Relaxed point defects in Ge8Te7Se (R3m)

Each is one defect in a periodic cell, named by the atoms that it adds and removes. Nearby atoms may have rearranged, and its site needn't be the most stable one. Unless it was free, the lattice is the bulk crystal's, which may come from another functional.

One interstitial Ge atom (Ge33Se4Te28, charge -2), relaxed in HSE06:
65
Lattice="-8.2838 -4.7827 7.2076 0 9.5653 7.2076 -8.2838 4.7827 -7.2076" pbc="T T T"
Ge -8.279 4.908 -7.084
Te -10.373 3.445 -5.116
Te -6.199 3.445 -5.115
Te -8.286 7.137 -5.065
Te -10.353 8.27 -1.572
Te -6.215 8.273 -1.57
Te -10.342 1.07 -1.496
Te -6.231 1.077 -1.49
Te -12.425 4.665 -1.498
Te -4.141 4.676 -1.488
Te -14.464 1.098 -1.383
Te -2.107 1.106 -1.376
Te -8.286 4.702 -1.432
Te -8.287 11.896 -1.426
Ge -8.277 7.183 -0.081
Ge -8.282 0.148 0.116
Ge -10.345 3.741 0.134
Ge -6.215 3.747 0.132
Te -8.285 2.224 2.047
Te -10.368 5.884 2.037
Te -6.203 5.892 2.044
Te -14.546 5.99 2.072
Te -2.026 5.996 2.081
Te -12.481 9.454 2.09
Te -4.08 9.457 2.112
Se -12.468 2.348 2.264
Se -4.104 2.35 2.266
Se -8.285 9.49 2.332
Ge -12.447 4.766 3.519
Ge -4.11 4.775 3.526
Ge -8.28 11.841 3.547
Ge -12.383 -2.363 3.605
Ge -4.178 -2.373 3.594
Ge -10.48 1.339 3.604
Ge -6.082 1.336 3.609
Ge -8.281 4.965 3.637
Ge -8.274 -2.427 3.732
Ge -14.391 1.41 3.663
Ge -2.172 1.411 3.657
Ge -10.268 8.577 3.719
Ge -6.291 8.582 3.719
Ge -14.43 8.477 3.868
Ge -2.118 8.479 3.897
Te -10.395 3.405 5.502
Te -6.181 3.4 5.503
Te -8.289 7.076 5.517
Te -8.287 -0.171 5.722
Te -12.493 7.113 5.711
Te -4.083 7.12 5.706
Ge -8.284 2.347 7.096
Ge -12.406 2.515 7.166
Ge -4.154 2.502 7.157
Ge -12.374 9.476 7.223
Ge -4.186 9.488 7.231
Ge -10.314 -1.052 7.325
Ge -6.248 -1.056 7.312
Ge -14.443 6.137 7.335
Ge -10.333 6.09 7.272
Ge -6.234 6.078 7.267
Ge -2.124 6.14 7.327
Se -8.288 4.731 8.089
Te -10.292 8.108 9.271
Te -6.276 8.1 9.26
Ge -8.278 4.727 10.398
Ge -8.28 0.22 10.846
